Relaxed surfaces of Ni8GeGa7 (R3)

Miller indices refer to the conventional cell with roughly a = 6.5 Å, c = 15.9 Å. A slab's termination, or an adsorbate's site, needn't be the most stable one. Unless it was free, the lattice is the bulk crystal's, which may come from another functional.

A (12-32) slab (35 Ga, 5 Ge and 40 Ni atoms), relaxed in r2SCAN with the first 16 atoms held:
80
Lattice="9.2184 0 0 -4.5434 10.2867 0 0 0 22.8784" pbc="T T F"
Ni 2.971 1.94 11.126
Ge -0.694 7.162 11.124
Ga 3.907 7.174 11.12
Ni 7.573 1.913 11.186
Ni -0.612 9.538 11.288
Ni 4 9.594 11.324
Ga -1.586 4.435 11.38
Ga 3.031 4.482 11.415
Ga 0.739 2.808 11.484
Ga 5.337 2.789 11.54
Ni 1.652 7.946 11.595
Ni -2.892 7.953 11.596
Ni 0.652 5.344 11.733
Ni 5.279 5.321 11.741
Ga 1.59 0.088 11.756
Ga 6.141 0.075 11.758
Ga -0.584 9.277 6.988
Ge 4.018 9.263 6.992
Ni 2.99 4.047 7.229
Ni -1.63 4.104 7.234
Ga 5.333 4.852 7.205
Ga -1.655 6.532 7.24
Ga 2.944 6.473 7.234
Ni 8.577 1.271 7.335
Ga 1.621 2.079 7.344
Ga 6.264 2.102 7.347
Ga 0.722 4.816 7.275
Ni 3.968 1.331 7.359
Ni -2.915 9.956 7.525
Ni 1.774 9.972 7.497
Ni 0.661 7.331 7.696
Ni 5.25 7.362 7.686
Ni 2.995 8.093 9.037
Ga -0.666 3.048 9.076
Ge 3.957 3.048 9.061
Ni -1.62 8.078 9.087
Ni 3.986 5.424 9.248
Ga 3.009 0.321 9.334
Ni -0.627 5.481 9.272
Ga 7.624 0.356 9.361
Ga 0.777 8.986 9.431
Ni 1.713 3.815 9.535
Ni 6.26 3.813 9.536
Ga -3.862 8.958 9.484
Ni 0.697 1.204 9.661
Ni 5.297 1.228 9.665
Ga 1.642 6.22 9.697
Ga 6.199 6.213 9.69
Ga 3.87 1.037 13.178
Ge 8.48 1.027 13.198
Ni -1.566 6.053 13.197
Ni -0.633 3.384 13.346
Ni 3.059 6.018 13.278
Ni 3.973 3.444 13.378
Ga 3.031 8.548 13.428
Ga 5.376 6.924 13.54
Ga -1.567 8.596 13.464
Ni 1.603 1.78 13.64
Ga 0.774 6.896 13.592
Ni 6.273 1.782 13.664
Ga 1.611 4.206 13.821
Ga 6.273 4.214 13.807
Ni 0.673 9.45 13.843
Ni -3.953 9.463 13.821
Ni -1.639 10.217 15.211
Ni 2.976 10.201 15.172
Ni -0.608 7.557 15.38
Ni 4.006 7.571 15.377
Ga -0.637 5.164 15.511
Ge 3.979 5.199 15.527
Ni 6.282 5.949 15.549
Ga 2.981 2.416 15.615
Ni 1.736 5.929 15.593
Ga 0.6 0.718 15.702
Ga 5.208 0.769 15.655
Ga 7.575 2.455 15.692
Ni 0.637 3.139 15.67
Ni 5.232 3.219 15.661
Ga -2.915 8.287 15.921
Ga 1.682 8.287 15.926

A (01-12) slab (21 Ga, 3 Ge and 24 Ni atoms), relaxed in r2SCAN with the first 16 atoms held:
48
Lattice="6.5029 0 0 0 6.5339 0 0 0 26.518" pbc="T T F"
Ni 5.647 0 11.616
Ni 2.42 3.267 11.599
Ga 0.095 2.225 11.701
Ga 3.311 5.539 11.69
Ga 0.673 4.884 12.513
Ni 1.693 0.698 12.647
Ga 3.938 1.619 12.571
Ni 4.937 3.962 12.581
Ni 5.904 1.61 13.938
Ni 2.608 4.925 13.931
Ga 1.72 2.692 13.982
Ga 4.937 5.91 13.974
Ge 1.108 0 14.849
Ga 4.371 3.267 14.841
Ni 3.309 0.91 14.916
Ni 0.099 4.229 14.919
Ga 0.195 2.358 7.126
Ga 3.453 5.62 7.138
Ni 5.672 0.136 7.266
Ni 2.412 3.403 7.264
Ga 3.911 1.686 7.704
Ga 0.669 4.961 7.767
Ni 1.698 0.674 7.997
Ni 4.944 3.944 8.034
Ni 5.834 1.675 9.35
Ga 1.673 2.621 9.413
Ni 2.628 4.9 9.355
Ga 4.957 5.929 9.423
Ge 4.321 3.247 10.219
Ga 1.081 6.514 10.221
Ni 3.334 0.949 10.282
Ni 0.044 4.171 10.276
Ni 2.432 3.254 16.245
Ni 5.711 6.508 16.233
Ga 0.107 2.272 16.308
Ga 3.392 5.504 16.329
Ga 3.984 1.61 17.081
Ga 0.734 4.859 17.145
Ni 1.698 0.686 17.167
Ni 4.944 3.942 17.226
Ni 5.921 1.605 18.521
Ni 2.715 4.835 18.545
Ga 1.646 2.633 18.73
Ga 4.944 5.926 18.763
Ni 3.234 0.907 19.247
Ni 6.446 4.129 19.302
Ge 4.279 3.089 19.425
Ga 1.029 6.352 19.409

A (2-1-16) slab (35 Ga, 5 Ge and 40 Ni atoms), relaxed in r2SCAN with the first 24 atoms held:
80
Lattice="9.2184 0 0 -4.5873 10.3261 0 0 0 22.9026" pbc="T T F"
Ni 0.743 0.14 9.718
Ni 5.35 0.078 9.695
Ga 1.688 5.149 9.724
Ga 6.305 5.206 9.741
Ga 3.98 6.099 11.105
Ni 3.023 0.845 11.17
Ni 7.699 0.851 11.176
Ga -0.618 6.066 11.153
Ni -0.521 8.502 11.283
Ni 4.071 8.51 11.306
Ga -1.503 3.389 11.387
Ga 3.165 3.395 11.398
Ge 0.825 1.697 11.52
Ga 5.443 1.693 11.509
Ni -2.854 6.874 11.642
Ni 1.748 6.906 11.584
Ni 0.762 4.203 11.752
Ni 5.374 4.265 11.775
Ga -2.899 9.274 11.782
Ga 1.718 9.331 11.798
Ni -1.564 4.97 13.228
Ni 3.111 4.975 13.233
Ga -0.607 10.223 13.162
Ga 4.013 10.19 13.21
Ga -0.581 8.224 6.954
Ga 4.05 8.203 6.999
Ni 3.053 3.028 7.248
Ni 7.591 3.067 7.241
Ga 0.767 3.733 7.275
Ge 5.35 3.749 7.27
Ga -1.597 5.494 7.272
Ga 2.967 5.465 7.256
Ni 4.048 0.221 7.365
Ni 8.667 0.206 7.36
Ga 1.72 1.019 7.409
Ga 6.345 0.992 7.454
Ni -2.865 8.927 7.533
Ni 1.749 8.912 7.571
Ni 0.695 6.302 7.735
Ni 5.308 6.251 7.71
Ga -0.613 1.98 9.046
Ga 4.014 1.956 9.099
Ni -1.542 7.063 9.101
Ni 3.008 7.052 9.079
Ni -0.562 4.402 9.259
Ni 4.072 4.403 9.255
Ga -1.526 9.601 9.35
Ga 3.14 9.595 9.366
Ni 6.334 2.787 9.539
Ge 0.8 7.91 9.462
Ga 5.419 7.902 9.466
Ni 1.742 2.741 9.581
Ni -0.521 2.295 13.331
Ni 4.078 2.303 13.363
Ga -1.451 7.514 13.444
Ga 3.101 7.507 13.439
Ga 0.827 5.819 13.547
Ni 1.744 0.695 13.617
Ge 5.429 5.818 13.565
Ni 6.355 0.653 13.671
Ga 1.752 3.133 13.836
Ga 6.359 3.074 13.841
Ni 5.372 8.327 13.839
Ni 0.763 8.383 13.847
Ni -1.529 9.14 15.214
Ni 3.016 9.116 15.229
Ni -0.523 6.475 15.368
Ni 4.099 6.467 15.352
Ga -0.563 4.074 15.483
Ni 6.367 4.877 15.531
Ga 7.735 1.325 15.619
Ga 3.064 1.357 15.599
Ga 4.049 4.045 15.554
Ni 1.774 4.848 15.56
Ga -3.866 9.946 15.643
Ni 5.35 2.005 15.669
Ni 0.75 2.062 15.656
Ge 0.753 9.936 15.666
Ga 1.78 7.161 15.944
Ga -2.817 7.208 15.956

A (11-20) slab (28 Ga, 4 Ge and 32 Ni atoms), relaxed in r2SCAN with the first 23 atoms held:
64
Lattice="6.5029 0 0 -0.0622 9.2182 0 0 0 26.6769" pbc="T T F"
Ni 1.628 1.619 11.576
Ni 1.589 6.294 11.579
Ni 6.466 3.956 11.843
Ni -0.027 8.563 11.791
Ga 5.892 1.55 12.498
Ni 3.958 2.969 12.539
Ga 5.848 6.217 12.5
Ni 3.882 7.585 12.491
Ga 3.188 5.348 13.106
Ga 3.254 0.728 13.153
Ga 1.628 3.012 13.524
Ga 1.563 7.629 13.573
Ni 0.918 0.654 14.148
Ge 5.457 3.887 14.148
Ni 0.863 5.246 14.148
Ga 5.414 8.487 14.148
Ni 4.872 1.685 14.846
Ni 4.848 6.228 14.843
Ni 3.256 3.954 15.058
Ni 3.183 8.565 15.11
Ga 2.627 1.608 15.767
Ni 0.661 2.976 15.758
Ga 2.61 6.159 15.765
Ga 1.336 2.925 7.035
Ga 1.272 7.552 7.059
Ge 5.334 4.005 7.621
Ga 5.268 8.629 7.613
Ni 0.891 0.623 7.726
Ni 0.845 5.216 7.719
Ni 4.973 1.761 8.31
Ni 4.974 6.288 8.33
Ni 3.164 3.922 8.477
Ni 3.087 8.536 8.545
Ga 2.673 6.159 9.023
Ga 2.689 1.59 9.056
Ni 0.659 2.961 9.344
Ni 0.663 7.566 9.363
Ga 6.461 0.74 9.884
Ga -0.017 5.324 9.92
Ga 4.809 7.643 10.248
Ga 4.814 3.046 10.287
Ni 4.135 0.663 10.887
Ga 2.209 3.892 10.871
Ni 4.127 5.293 10.881
Ge 2.179 8.507 10.864
Ni 0.704 7.604 15.818
Ga 0.008 0.75 16.387
Ga 0.023 5.361 16.428
Ga 4.848 7.616 16.747
Ga 4.842 3.005 16.802
Ni 4.152 0.616 17.303
Ni 4.16 5.242 17.304
Ga 2.135 3.852 17.599
Ge 2.108 8.474 17.646
Ni 1.73 1.57 18.156
Ni 1.696 6.239 18.162
Ni 6.361 4.022 18.343
Ni 6.347 8.634 18.318
Ni 3.93 7.554 18.917
Ni 3.952 2.933 18.962
Ga 6.04 1.713 19.06
Ga 5.99 6.316 19.066
Ga 3.587 0.646 19.648
Ga 3.501 5.257 19.597

A (10-14) slab (28 Ga, 4 Ge and 32 Ni atoms), relaxed in r2SCAN with the first 21 atoms held:
64
Lattice="6.5339 0 0 0 9.2184 0 0 0 26.5794" pbc="T T F"
Ni 2.357 8.519 10.886
Ni 4.924 2.927 11.536
Ni 4.875 7.529 11.581
Ni 0 0.604 11.777
Ni 0 5.196 11.753
Ni 2.572 1.564 12.493
Ga 0.624 2.957 12.503
Ni 2.569 6.239 12.486
Ga 0.575 7.574 12.469
Ga 3.267 3.819 13.075
Ge 3.267 8.437 13.087
Ga 4.915 1.547 13.493
Ga 4.917 6.098 13.506
Ga 0.995 0.662 14.114
Ni 5.624 3.888 14.137
Ga 1.042 5.282 14.078
Ni 5.572 8.5 14.096
Ni 1.609 2.898 14.832
Ni 1.657 7.515 14.787
Ni 3.267 0.565 15.004
Ni 3.267 5.191 15.028
Ga 5.168 1.653 7.021
Ga 5.2 6.257 7.044
Ga 1.178 5.197 7.546
Ga 1.153 0.585 7.596
Ni 5.634 3.964 7.733
Ni 5.614 8.579 7.713
Ni 1.493 2.885 8.339
Ni 1.508 7.487 8.302
Ni 3.365 0.657 8.464
Ni 3.365 5.271 8.473
Ga 3.782 3.008 9.025
Ga 3.805 7.619 9.04
Ni 5.852 1.658 9.316
Ni 5.838 6.213 9.344
Ge 6.53 3.856 9.867
Ga 6.525 8.452 9.875
Ga 1.685 1.505 10.241
Ga 1.687 6.159 10.228
Ga 4.297 0.688 10.807
Ga 4.25 5.286 10.843
Ni 2.316 3.891 10.851
Ni 5.815 1.573 15.748
Ga 3.853 2.929 15.731
Ni 5.824 6.123 15.743
Ga 3.902 7.535 15.769
Ga 6.495 8.383 16.332
Ge 6.493 3.777 16.354
Ga 1.658 1.472 16.714
Ga 1.649 6.132 16.699
Ni 2.291 3.884 17.238
Ni 2.336 8.479 17.284
Ga 4.358 0.647 17.54
Ga 4.33 5.263 17.554
Ni 4.821 2.909 18.069
Ni 4.781 7.517 18.136
Ni 0.116 5.101 18.237
Ni 0.111 0.501 18.255
Ni 2.522 1.529 18.902
Ni 2.53 6.203 18.883
Ga 0.464 2.796 19.034
Ga 0.456 7.421 18.989
Ga 2.991 3.845 19.51
Ge 3.006 8.459 19.556
